Relaxed surfaces of LiGaZnSi3S3 (C2/m)

Miller indices refer to the conventional cell with roughly a = 60.2 Å, b = 3.8 Å, c = 6.3 Å, beta = 95.6°. A slab's termination, or an adsorbate's site, needn't be the most stable one. Unless it was free, the lattice is the bulk crystal's, which may come from another functional.

A (100) slab (4 Ga, 4 Li, 12 S, 12 Si and 4 Zn atoms), relaxed in r2SCAN+rVV10:
36
Lattice="3.7805 0 0 0 6.2945 0 0 0 41.9085" pbc="T T F"
S 0 1.351 7.125
Li 0 5.291 7.297
Ga 1.89 2.102 8.181
S 1.89 4.352 8.224
S 1.89 1.242 10.385
Zn 1.89 5.118 10.375
Zn 0 2.183 11.373
S 0 4.451 11.547
S 0 1.333 13.656
Li 0 5.185 13.746
Ga 1.89 1.951 14.883
S 1.89 4.285 14.984
Si 1.89 0.972 17.067
Si 1.89 4.908 17.063
Si 0 1.745 18.194
Si 0 4.101 18.178
Si 0 0.97 20.399
Si 0 4.911 20.391
Si 1.89 1.761 21.51
Si 1.89 4.115 21.517
Si 1.89 0.986 23.714
Si 1.89 4.925 23.73
Si 0 1.76 24.841
Si 0 4.118 24.846
S 0 4.741 26.924
Ga 0 0.78 27.025
Li 1.89 3.841 28.163
S 1.89 1.399 28.253
S 1.89 4.576 30.362
Zn 1.89 0.549 30.536
S 0 1.49 31.523
Zn 0 3.908 31.533
Ga 0 0.629 33.728
S 0 4.674 33.685
Li 1.89 3.735 34.611
S 1.89 1.38 34.784

A (20-1) slab (8 Ga, 8 Li, 24 S, 24 Si and 8 Zn atoms), relaxed in r2SCAN+rVV10 with the first 27 atoms held:
72
Lattice="3.7805 0 0 1.8902 30.2244 0 0 0 26.9066" pbc="T T F"
Li 1.89 29.212 11.174
S 3.78 1.442 11.345
Ga 1.89 9.123 11.344
S 1.89 4.596 11.654
Si 3.78 12.399 11.848
S 3.78 7.847 11.853
Si 1.89 15.701 12.132
Si 3.78 19.017 12.434
Si 1.89 11.207 12.518
Si 3.78 14.524 12.82
Si 1.89 17.826 13.104
S 1.89 22.378 13.1
S 3.78 25.628 13.299
Ga 3.78 21.102 13.608
S 1.89 28.782 13.607
Li 3.78 1.013 13.778
Zn 1.89 4.317 14.06
Zn 1.89 24.566 14.155
Li 3.78 7.698 14.293
Ga 3.78 27.72 14.369
S 1.89 2.111 14.629
S 3.78 5.437 14.82
Si 1.89 10.986 14.865
Si 3.78 14.303 15.163
S 1.89 8.859 15.298
Si 1.89 17.631 15.451
Si 3.78 12.025 15.77
S 3.78 26.184 7.036
S 1.89 29.36 7.234
Ga 3.78 28.293 7.995
Zn 1.89 25.564 8.117
Li 3.78 1.193 8.31
Li 3.78 8.396 8.334
S 1.89 2.605 8.39
Zn 1.89 4.812 8.359
Si 1.89 11.656 8.355
S 3.78 6.037 8.536
S 1.89 9.521 9.065
Si 3.78 14.846 9.255
Si 3.78 12.543 9.448
Si 1.89 18.337 9.461
S 3.78 21.502 9.563
Si 1.89 16.042 9.751
Si 3.78 19.507 10.048
S 1.89 24.809 10.224
S 3.78 28.187 10.281
Li 1.89 22.457 10.572
Ga 1.89 2.517 10.657
Zn 3.78 25.978 10.844
Zn 3.78 5.734 10.897
S 3.78 20.776 15.939
Si 1.89 15.345 16.104
Si 3.78 18.625 16.394
S 1.89 24.233 16.444
S 3.78 27.65 16.623
Zn 3.78 25.441 16.697
Ga 1.89 2.088 16.929
Li 1.89 21.909 16.939
Li 1.89 29.068 16.875
Zn 3.78 5.087 17.107
Ga 1.89 8.479 17.633
S 3.78 0.988 17.664
S 1.89 4.119 17.951
S 3.78 7.311 18.196
Si 3.78 11.968 18.183
Si 1.89 10.73 18.501
Si 1.89 15.458 18.567
Si 3.78 18.36 18.746
Si 3.78 14.198 18.753
Ga 3.78 20.672 19.268
S 1.89 21.963 19.411
Si 1.89 17.44 19.783

A (20-1) slab (8 Ga, 8 Li, 24 S, 24 Si and 8 Zn atoms), relaxed in r2SCAN+rVV10 with the first 27 atoms held:
72
Lattice="3.7805 0 0 1.8902 30.2244 0 0 0 26.9066" pbc="T T F"
Li 1.89 29.212 11.174
S 3.78 1.442 11.345
Ga 1.89 9.123 11.344
S 1.89 4.596 11.654
Si 3.78 12.399 11.848
S 3.78 7.847 11.853
Si 1.89 15.701 12.132
Si 3.78 19.017 12.434
Si 1.89 11.207 12.518
Si 3.78 14.524 12.82
Si 1.89 17.826 13.104
S 1.89 22.378 13.1
S 3.78 25.628 13.299
Ga 3.78 21.102 13.608
S 1.89 28.782 13.607
Li 3.78 1.013 13.778
Zn 1.89 4.317 14.06
Zn 1.89 24.566 14.155
Li 3.78 7.698 14.293
Ga 3.78 27.72 14.369
S 1.89 2.111 14.629
S 3.78 5.437 14.82
Si 1.89 10.986 14.865
Si 3.78 14.303 15.163
S 1.89 8.859 15.298
Si 1.89 17.631 15.451
Si 3.78 12.025 15.77
S 3.78 26.178 7.039
S 1.89 29.356 7.239
Ga 3.78 28.288 7.997
Zn 1.89 25.557 8.118
Li 3.78 1.181 8.327
Li 3.78 8.384 8.321
Si 1.89 11.631 8.329
S 1.89 2.598 8.39
Zn 1.89 4.803 8.357
S 3.78 6.028 8.534
S 1.89 9.5 9.064
Si 3.78 14.802 9.338
Si 3.78 12.501 9.445
Si 1.89 18.325 9.389
S 3.78 21.471 9.572
Si 1.89 16.039 9.741
Si 3.78 19.471 10.053
S 1.89 24.798 10.225
S 3.78 28.181 10.284
Li 1.89 22.44 10.567
Ga 1.89 2.519 10.656
Zn 3.78 25.97 10.842
Zn 3.78 5.735 10.895
S 3.78 20.774 15.949
Si 1.89 15.352 16.09
Si 3.78 18.623 16.394
S 1.89 24.226 16.446
S 3.78 27.642 16.622
Zn 3.78 25.434 16.695
Ga 1.89 2.078 16.929
Li 1.89 21.902 16.948
Li 1.89 29.053 16.879
Zn 3.78 5.081 17.107
S 3.78 0.974 17.657
Ga 1.89 8.468 17.651
S 1.89 4.104 17.948
S 3.78 7.281 18.178
Si 3.78 11.861 18.167
Si 3.78 14.121 18.621
Si 1.89 15.408 18.553
Si 1.89 10.659 18.654
Si 3.78 18.321 18.744
Ga 3.78 20.631 19.277
S 1.89 21.922 19.42
Si 1.89 17.39 19.778

A (910) slab (16 Ga, 16 Li, 48 S, 48 Si and 16 Zn atoms), relaxed in r2SCAN+rVV10:
144
Lattice="6.2945 0 0 2.7315 34.5755 0 0 0 25.2463" pbc="T T F"
Si 1.687 5.343 6.752
Si 1.761 1.482 6.919
Si 6.898 32.17 6.936
S 1.349 9.208 6.981
S 1.548 12.966 7.048
S 7.076 20.845 6.972
S 7.3 24.624 7.013
Li 3.677 9.276 7.059
S 1.455 16.693 7.087
Li 3.786 16.764 7.147
S 7.026 28.457 7.231
Si 3.926 1.482 7.427
Si 3.793 5.355 7.481
Si 4.736 32.204 7.529
Zn 3.691 13.013 7.749
Zn 5.276 24.419 7.73
Ga 4.881 28.357 7.835
S 4.766 7.178 7.872
Ga 0.891 7.284 7.934
Ga 5.138 20.722 7.873
Si 5.003 3.443 8.049
Si 1.066 3.45 7.978
Zn 6.983 11.128 8.141
S 4.781 14.915 8.115
Ga 7.067 14.857 8.113
Si 7.649 34.07 8.093
Si 3.7 34.191 8.063
S 4.665 11.027 8.224
Li 7.727 18.765 8.159
Zn 7.793 22.694 8.165
Si 7.579 30.333 8.221
Li 7.889 26.415 8.35
Si 3.642 30.315 8.282
S 3.984 22.665 8.36
S 3.954 18.981 8.475
S 4.072 26.344 8.47
Si 1.768 3.45 10.218
Li 3.856 7.356 10.182
Si 4.129 3.47 10.271
S 1.414 7.349 10.275
S 1.51 14.799 10.334
Si 4.506 34.165 10.301
Si 6.856 34.193 10.33
S 1.546 11.105 10.37
Zn 3.956 11.113 10.438
Li 3.993 14.979 10.378
S 7.035 18.988 10.439
S 7.171 22.764 10.427
Si 6.838 30.348 10.461
Si 4.477 30.355 10.514
Ga 4.817 18.881 10.647
Zn 4.905 22.618 10.603
S 7.013 26.636 10.654
Ga 4.687 26.53 10.772
Ga 0.799 5.381 11.245
Si 1 1.544 11.341
S 4.752 5.3 11.263
Si 4.936 1.562 11.392
Zn 6.891 9.298 11.423
Ga 6.956 13.003 11.404
S 4.619 9.133 11.48
S 4.72 12.995 11.487
Li 1.472 16.948 11.508
Si 3.7 32.324 11.516
Si 7.637 32.307 11.512
S 3.933 20.823 11.649
Zn 7.808 20.804 11.573
Si 7.625 28.476 11.648
S 3.956 17.101 11.687
S 4.041 24.547 11.717
Li 7.879 24.586 11.72
Si 3.689 28.49 11.698
Si 1.774 1.599 13.548
S 1.422 5.542 13.529
Li 3.879 5.503 13.527
Si 4.133 1.613 13.598
S 1.53 9.266 13.597
S 1.507 12.988 13.559
Zn 3.95 9.285 13.674
Li 3.991 13.141 13.738
Si 4.495 32.34 13.73
Si 6.852 32.358 13.734
Ga 4.801 17.086 13.842
S 7.037 17.094 13.76
Zn 4.867 20.791 13.824
S 7.138 20.956 13.766
Si 4.463 28.545 13.906
Si 6.822 28.527 13.854
Ga 4.664 24.708 14.001
S 7.006 24.788 13.983
Ga 0.776 3.559 14.474
S 4.744 3.453 14.592
Zn 6.853 7.471 14.644
Ga 6.94 11.208 14.6
Si 3.718 34.31 14.732
S 4.586 7.325 14.819
S 4.722 11.101 14.807
Zn 1.507 18.976 14.808
Si 7.651 34.317 14.786
Li 1.47 15.11 14.868
S 3.953 15.29 14.912
S 3.917 18.984 14.877
Si 3.689 30.499 14.945
Si 7.633 30.472 14.916
S 4.049 22.74 14.971
Si 3.695 26.639 15.028
Si 7.629 26.619 14.975
Li 7.902 22.733 15.064
S 1.391 3.745 16.777
S 1.509 11.108 16.771
Li 3.869 3.674 16.897
S 1.479 7.424 16.886
S 7.093 19.062 17.023
Si 4.552 34.349 16.965
Si 6.91 34.332 17.025
Zn 3.964 7.395 17.082
Li 4.03 11.324 17.087
Ga 4.691 15.232 17.133
S 6.976 15.174 17.131
Zn 4.775 18.961 17.106
Si 6.754 26.646 17.197
Si 4.495 30.473 17.183
Si 6.84 30.595 17.153
Ga 4.572 22.805 17.312
Si 4.397 26.639 17.268
Ga 0.582 1.732 17.411
Ga 6.62 9.367 17.374
S 6.992 22.911 17.374
Zn 6.482 5.67 17.516
Zn 1.772 17.076 17.498
Si 3.459 32.46 17.717
Si 7.965 24.734 17.766
Si 7.832 28.607 17.819
S 4.732 1.632 18.015
Li 1.677 13.325 18.099
S 4.457 5.465 18.233
S 4.008 13.396 18.16
S 3.916 17.123 18.198
Li 1.786 20.813 18.187
S 4.682 9.243 18.274
S 4.114 20.881 18.266
Si 3.702 28.607 18.327
Si 7.591 32.494 18.31
Si 3.776 24.746 18.494

A (001) slab (8 Ga, 8 Li, 24 S, 24 Si and 8 Zn atoms), relaxed in r2SCAN+rVV10:
72
Lattice="3.7805 0 0 1.8902 30.3109 0 0 0 26.4312" pbc="T T F"
Si 1.89 12.466 6.833
Si 1.89 15.247 7.344
Li 3.78 9.033 7.707
Si 3.78 13.688 7.835
S 1.89 10.45 7.902
S 3.78 6.643 8.016
Zn 1.89 5.383 8.129
S 1.89 29.771 8.424
S 1.89 3.219 8.594
Li 3.78 1.756 8.818
S 3.78 26.61 8.823
S 1.89 23.416 9.142
Ga 3.78 28.835 9.354
Si 1.89 16.4 9.491
Si 3.78 20.006 9.665
Si 1.89 18.726 9.833
Zn 1.89 25.818 9.838
Ga 3.78 22.431 9.988
Ga 1.89 10.309 10.228
Si 3.78 13.419 10.15
Zn 3.78 6.748 10.39
Si 3.78 15.669 10.651
Ga 1.89 3.545 10.841
S 3.78 9.061 10.853
Si 1.89 12.501 11.114
S 1.89 5.809 11.364
S 3.78 29.237 11.618
S 3.78 2.576 11.707
Li 3.78 0.105 12.206
Si 1.89 19.309 12.241
S 1.89 25.901 12.17
S 3.78 22.57 12.326
Zn 3.78 27.161 12.485
Si 3.78 16.008 12.963
Si 3.78 20.517 12.974
Li 1.89 23.827 13.138
Li 3.78 9.444 13.293
Si 1.89 12.754 13.458
Si 1.89 17.262 13.468
Zn 1.89 6.109 13.947
S 1.89 10.701 14.105
Li 3.78 2.855 14.225
Si 3.78 13.961 14.19
S 3.78 7.369 14.261
S 3.78 0.384 14.724
S 1.89 4.034 14.813
S 3.78 27.462 15.067
Si 3.78 20.77 15.317
S 1.89 24.21 15.578
Ga 3.78 29.725 15.591
Si 1.89 17.602 15.78
Zn 1.89 26.523 16.041
Ga 3.78 22.961 16.204
Si 1.89 19.852 16.281
Ga 1.89 10.84 16.443
Zn 3.78 7.453 16.593
Si 3.78 14.545 16.598
Si 1.89 13.265 16.766
Si 3.78 16.871 16.94
Ga 1.89 4.436 17.077
S 3.78 9.854 17.289
Li 3.78 1.203 17.613
S 1.89 6.661 17.608
S 3.78 30.051 17.838
S 3.78 3.499 18.007
Zn 3.78 27.888 18.302
S 1.89 26.627 18.415
S 3.78 22.82 18.529
Si 1.89 19.583 18.597
Li 1.89 24.237 18.725
Si 3.78 18.024 19.087
Si 3.78 20.805 19.599

A (001) slab (8 Ga, 8 Li, 24 S, 24 Si and 8 Zn atoms), relaxed in r2SCAN+rVV10:
72
Lattice="3.7805 0 0 1.8902 30.3109 0 0 0 26.4312" pbc="T T F"
Si 1.89 12.482 6.881
Si 1.89 15.264 7.351
Li 3.78 9.05 7.777
Si 3.78 13.711 7.849
S 1.89 10.471 7.945
S 3.78 6.657 8.04
Zn 1.89 5.397 8.144
S 1.89 29.785 8.407
S 1.89 3.231 8.599
Li 3.78 1.766 8.817
S 3.78 26.621 8.804
S 1.89 23.424 9.115
Ga 3.78 28.845 9.334
Si 1.89 16.414 9.499
Si 3.78 20.008 9.57
Si 1.89 18.743 9.821
Zn 1.89 25.819 9.814
Ga 3.78 22.419 9.941
Si 3.78 13.415 10.164
Ga 1.89 10.316 10.274
Zn 3.78 6.749 10.414
Si 3.78 15.672 10.653
Ga 1.89 3.548 10.847
S 3.78 9.062 10.886
Si 1.89 12.512 11.145
S 1.89 5.808 11.385
S 3.78 29.243 11.601
S 3.78 2.575 11.709
S 1.89 25.903 12.147
Li 3.78 0.105 12.208
Si 1.89 19.3 12.219
S 3.78 22.556 12.288
Zn 3.78 27.164 12.458
Si 3.78 20.506 12.942
Si 3.78 16.005 12.968
Li 1.89 23.817 13.096
Li 3.78 9.454 13.335
Si 1.89 12.764 13.489
Si 1.89 17.266 13.463
Zn 1.89 6.107 13.974
S 1.89 10.714 14.143
Li 3.78 2.855 14.223
Si 3.78 13.97 14.212
S 3.78 7.367 14.284
S 3.78 0.384 14.722
S 1.89 4.028 14.83
S 3.78 27.462 15.047
Si 3.78 20.759 15.286
S 1.89 24.209 15.545
Ga 3.78 29.722 15.584
Si 1.89 17.599 15.778
Zn 1.89 26.522 16.017
Ga 3.78 22.955 16.157
Si 1.89 19.856 16.267
Ga 1.89 10.852 16.49
Zn 3.78 7.451 16.618
Si 3.78 14.527 16.61
Si 1.89 13.263 16.861
Si 3.78 16.856 16.932
Ga 1.89 4.426 17.097
S 3.78 9.846 17.316
Li 3.78 1.193 17.614
S 1.89 6.649 17.628
S 3.78 30.039 17.832
S 3.78 3.486 18.025
Zn 3.78 27.873 18.287
S 1.89 26.614 18.391
S 3.78 22.799 18.486
Si 1.89 19.56 18.582
Li 1.89 24.22 18.654
Si 3.78 18.006 19.08
Si 3.78 20.789 19.55

A (11-2) slab (20 Ga, 20 Li, 60 S, 60 Si and 20 Zn atoms), relaxed in r2SCAN+rVV10:
180
Lattice="9.8381 0 0 -3.7324 30.1395 0 0 0 27.5577" pbc="T T F"
S 3.28 20.377 7.644
Si 6.099 17.926 7.671
S 6.077 4.302 7.753
S 3.225 27.814 7.779
Si 3.796 18.316 8.038
Zn 8.102 4.941 8.146
Li 1.361 21.768 8.275
Zn 1.866 26.32 8.531
S 6.643 21.663 8.583
Si 1.776 17.371 8.84
S 4.661 1.055 8.922
Ga 6.396 2.375 8.891
S 0.203 5.206 8.911
Si 6.865 11.483 8.945
Si -0.365 11.649 8.857
Si 2.02 15.05 8.918
Si 6.103 15.917 8.942
S 1.436 24.147 8.87
Si -0.369 18.52 9.035
S -3.288 28.473 9.055
S 4.849 7.608 9.199
Si 4.311 14.372 9.183
Ga 4.688 21.294 9.182
Li 0.319 0.583 9.409
Ga 6.48 9.137 9.402
Li 2.019 29.079 9.421
Ga 4.678 27.474 9.518
Si 4.754 12.103 9.609
Si 0.094 13.889 9.726
Li 0.452 7.332 9.782
S 8.296 2.026 9.909
Zn 5.344 5.353 9.877
S 0.198 20.533 9.898
Si 2.787 10.87 10
Si 5.405 17.957 10.003
S 4.985 25.253 10.046
Zn -0.25 25.058 10.136
S 3.369 4.238 10.202
S 0.255 27.295 10.172
Si -1.798 15.306 10.28
S 8.389 8.6 10.513
Li -1.865 21.736 10.458
Zn 3.058 24.219 10.634
Zn 8.974 4.158 10.731
Si 3.221 17.37 10.719
Ga 3.839 2.089 10.851
Ga 3.617 8.791 10.885
Si -1.102 10.758 10.925
Li -1.839 28.532 10.871
Si -1.034 17.406 11.035
S 3.513 21.892 11.077
Si 3.561 15.14 11.246
S 1.913 0.939 11.273
S 7.003 5.224 11.447
S -1.614 23.918 11.402
S 3.447 28.458 11.426
Si 6.622 11.848 11.452
S 1.934 7.36 11.674
Si 1.569 13.984 11.679
Ga 1.609 20.608 11.687
Li 7.374 0.765 11.802
Si 6.822 18.416 11.807
Zn 6.316 25.23 11.947
Si 2.253 11.806 12.09
Si 7.196 14.048 12.112
Ga 1.591 27.312 12.059
Zn 2.627 5.107 12.185
Li 7.291 7.391 12.294
S 7.073 20.505 12.346
S 5.391 1.866 12.465
Si 2.289 18.487 12.524
S 0.543 4.053 12.595
S 5.219 8.662 12.638
S 2.024 25.088 12.573
S -2.81 27.303 12.641
Si 0.312 10.731 12.8
Si 5.227 15.083 12.89
Si 0.34 17.262 12.945
Li 5.062 21.676 12.98
Zn 5.907 4.001 13.108
Zn -0.028 24.014 13.051
Ga 1.057 1.845 13.189
Si 5.635 10.687 13.262
Li 5.068 28.443 13.343
Ga 0.897 8.519 13.43
S 0.596 21.782 13.46
Si 0.809 15.07 13.574
Si 5.798 17.263 13.588
S 5.394 23.898 13.632
S 8.916 0.783 13.699
S 4.078 5.137 13.926
S 0.556 28.252 13.859
Si 3.674 11.772 13.969
Si -1.176 13.966 13.984
S 8.876 7.254 14.097
Ga -1.264 20.517 14.128
Li 4.403 0.592 14.215
Si 3.837 18.348 14.296
Ga -1.423 27.19 14.368
Zn -0.339 5.021 14.506
Zn 3.565 25.035 14.45
Li 4.41 7.359 14.578
Si -0.707 11.773 14.613
Si 4.245 13.952 14.667
Si -0.679 18.304 14.758
S 2.443 1.732 14.917
S 4.252 20.373 14.919
S 7.448 3.948 14.985
Si 7.183 10.548 15.033
S -0.91 24.983 14.962
S 4.08 27.169 15.093
S 2.398 8.53 15.212
Li 2.18 21.645 15.264
Si 2.276 14.987 15.445
Zn 6.844 23.928 15.372
Ga 7.88 1.723 15.499
Si 7.218 17.229 15.468
Zn 3.156 3.805 15.61
Si 2.649 10.619 15.75
Li 2.097 28.27 15.755
Ga 7.862 8.427 15.87
Si 7.902 15.052 15.879
S -2.301 21.675 15.884
S 6.025 0.577 16.131
Si 2.85 17.188 16.105
S 2.469 23.811 16.11
S 1.248 5.117 16.156
Si 5.91 13.895 16.312
S -2.28 28.096 16.284
S 5.958 7.143 16.481
Si 0.667 11.63 16.523
Si 0.735 18.277 16.633
Li 1.473 0.503 16.687
Ga 5.854 20.244 16.673
Ga 5.632 26.946 16.706
Si 6.25 11.665 16.839
Zn 0.497 24.877 16.827
Zn 6.413 4.816 16.924
S 1.082 20.435 17.045
Li 1.498 7.299 17.1
Si 1.431 13.729 17.277
S 9.216 1.74 17.386
Zn -0.117 3.977 17.422
S 6.103 24.798 17.356
S 4.486 3.783 17.512
Si 4.066 11.078 17.555
Si 6.684 18.165 17.558
S 1.175 27.01 17.649
S -0.565 8.502 17.66
Zn 4.128 23.682 17.681
Si -0.461 15.146 17.832
Li -0.819 21.703 17.776
Si 4.718 16.932 17.949
Ga 4.793 1.561 18.04
Li -0.686 28.452 18.148
Li 3.72 30.096 18.136
Ga 2.992 19.898 18.156
Ga 4.784 7.742 18.376
Si 5.161 14.663 18.375
S 4.623 21.427 18.358
S 2.921 0.562 18.502
Si 0.003 10.515 18.523
Si 3.369 13.118 18.615
Si 7.451 13.985 18.639
Si 2.606 17.553 18.613
S -0.569 23.83 18.647
S 4.811 27.981 18.635
S 8.035 4.888 18.688
Si 7.695 11.664 18.717
Si -0.002 17.386 18.7
Ga 3.076 26.66 18.666
Zn 7.605 2.715 19.026
S 2.828 7.373 18.974
Li 8.11 7.268 19.283
Zn 1.37 24.094 19.412
Si 5.676 10.719 19.519
S 6.247 1.221 19.778
S 3.394 24.733 19.805
S 6.191 8.658 19.913
Si 3.372 11.109 19.887

A (112) slab (20 Ga, 20 Li, 60 S, 60 Si and 20 Zn atoms), relaxed in r2SCAN+rVV10 with the first 81 atoms held:
180
Lattice="9.8381 0 0 -0.8269 30.3585 0 0 0 27.9861" pbc="T T F"
Ga 4.526 20.231 11.313
Si 3.196 10.187 11.363
S 1.926 0.253 11.502
S 6.424 27.903 11.637
Ga 3.823 7.926 11.826
Si 5.154 17.97 11.776
Si 8.113 14.598 11.939
S 0.128 20.056 11.921
Zn -0.398 24.735 11.896
Si 8.62 10.099 11.964
Li 6.456 30.337 11.997
S 6.875 4.505 12.096
Ga 4.424 26.851 12.057
Si 3.205 16.774 12.238
S 1.973 6.616 12.393
S 4.985 24.602 12.441
Si 3.702 14.511 12.543
Li 7.94 21.225 12.599
Zn 2.519 4.275 12.747
Si 6.651 11.13 12.693
S 5.352 1.057 12.778
Si 8.631 16.712 12.844
Zn 2.925 23.567 12.79
S 0.092 26.785 12.76
Li 7.342 6.617 12.938
Si 1.742 13.332 12.994
S 0.459 3.241 13.096
S 3.471 21.226 13.144
Si 2.239 11.069 13.299
S 8.407 23.337 13.441
Ga 1.02 0.991 13.48
Li 7.999 27.863 13.541
Zn 5.842 3.108 13.641
S 5.316 7.786 13.617
Si 7.17 13.244 13.598
Si 6.662 17.743 13.573
Ga 1.621 19.917 13.711
Si 0.291 9.872 13.761
S 8.032 30.297 13.9
S 3.518 27.589 14.036
Ga 0.918 7.611 14.225
Si 2.248 17.656 14.174
Si 5.207 14.284 14.337
S 7.061 19.742 14.319
Zn 6.534 24.42 14.295
Si 5.715 9.785 14.362
Li 3.551 30.023 14.395
S 3.97 4.191 14.494
Ga 1.519 26.537 14.455
Si 0.3 16.459 14.637
S 8.906 6.301 14.791
S 2.08 24.287 14.84
Si 0.796 14.196 14.941
Li 5.035 20.911 14.997
Zn 9.452 3.961 15.145
Si 3.746 10.816 15.091
S 2.447 0.742 15.176
Si 5.726 16.397 15.243
Zn 0.02 23.253 15.188
S 7.025 26.471 15.158
Li 4.437 6.303 15.337
Si 8.675 13.017 15.393
S 7.392 2.926 15.494
S 0.566 20.912 15.543
Si 9.172 10.754 15.697
S 5.501 23.022 15.84
Ga 7.953 0.677 15.879
Li 5.094 27.549 15.939
Zn 2.937 2.793 16.039
S 2.411 7.472 16.015
Si 4.264 12.93 15.997
Si 3.757 17.428 15.972
Ga 8.554 19.602 16.109
Si 7.223 9.558 16.16
S 5.126 29.983 16.298
S 0.613 27.274 16.434
Ga 7.85 7.296 16.623
Si 9.181 17.341 16.572
Si 2.302 13.969 16.735
S 4.155 19.427 16.717
Zn 3.629 24.106 16.693
S 7.261 8.023 7.844
S 6.23 27.647 7.896
Si 1.529 12.106 8.139
S 6.075 4.167 8.298
S 1.176 8.438 8.636
Si 3.109 13.745 8.641
Li 5.243 21.55 8.627
Zn 4.802 26.187 8.555
Zn 7.783 5.671 8.653
Si 3.448 17.929 8.693
S 4.536 23.928 8.741
Ga 8.905 9.268 8.803
S 4.793 0.732 9.138
Ga 6.499 2.157 9.196
S -0.333 28.233 9.192
S 3.371 20.141 9.299
S 9.676 4.997 9.518
Si 1.884 10.3 9.482
Si 7.611 18.917 9.534
Li 5.108 28.991 9.538
Li 0.327 0.141 9.638
Si 5.772 17.306 9.644
Ga 7.666 27.182 9.627
Ga 6.099 8.832 9.721
S 4.659 7.054 9.947
Si 1.597 14.887 9.884
S 8.104 24.911 9.944
Zn 2.768 24.726 9.978
Si -0.217 11.293 10.128
Li 1.4 21.199 10.249
S 3.137 26.973 10.165
S 8.291 1.509 10.265
Si 4.635 13.5 10.448
Si 1.762 17.146 10.355
Zn 5.271 4.754 10.466
Li 0.594 6.922 10.458
Si 6.277 15.188 10.482
S 6.695 20.828 10.482
Zn 6.088 24.211 10.471
S 3.278 3.631 10.695
Si 5.264 11.116 10.785
Ga 3.855 1.47 11.145
S 8.095 8.224 11.092
Si 0.155 13.5 11.057
Si -0.39 18.105 11.088
S 1.393 23.439 11.077
Li 1.021 28.175 11.068
Zn 8.843 3.633 11.153
Si 2.707 9.535 16.811
Ga 8.528 26.093 16.792
S 1.132 4.055 16.863
Si 7.265 16.094 16.926
Li 0.645 29.754 16.874
S 6.02 6.081 17.222
S 9.094 23.943 17.229
Si 7.76 13.87 17.309
Zn 6.296 3.755 17.395
Li 2.057 20.605 17.523
Zn 7.094 22.867 17.49
Si 0.678 10.571 17.606
Li 1.155 6.284 17.665
Si 2.774 16.056 17.659
S 4.097 26.163 17.665
S 9.213 0.514 17.763
S 4.376 2.663 17.928
Si 5.84 12.702 17.88
Zn 9.607 2.746 17.979
S 7.691 20.626 17.951
Si 6.4 10.379 18.22
S 2.543 22.76 18.24
Ga 4.713 0.411 18.282
Li 2.192 27.487 18.316
Li 6.529 29.054 18.347
Ga 5.994 19.193 18.426
Si 1.251 12.735 18.484
Si 0.683 16.986 18.504
S 9.036 7.46 18.651
Ga 5.901 25.54 18.732
S 2.027 29.74 18.722
Si 4.025 9.926 18.761
S 7.631 26.911 18.776
Si 9.332 14.227 18.975
Si 6.668 16.908 18.98
Si 8.688 9.594 19.118
Li 7.225 5.883 19.248
S 7.939 3.597 19.271
Zn 4.35 22.252 19.301
Zn 7.456 1.445 19.437
Si 4.48 16.061 19.377
S 1.391 18.875 19.378
S 6.221 23.521 19.627
Si 3.157 12.034 19.701
Si 4.752 13.702 19.731
Ga 3.46 18.262 19.977
S 5.301 30.234 20.019
Si 8.862 16.184 20.135
Si 0.544 10.799 20.156
S 4.836 20.061 20.251
Si 2.73 10.021 20.812
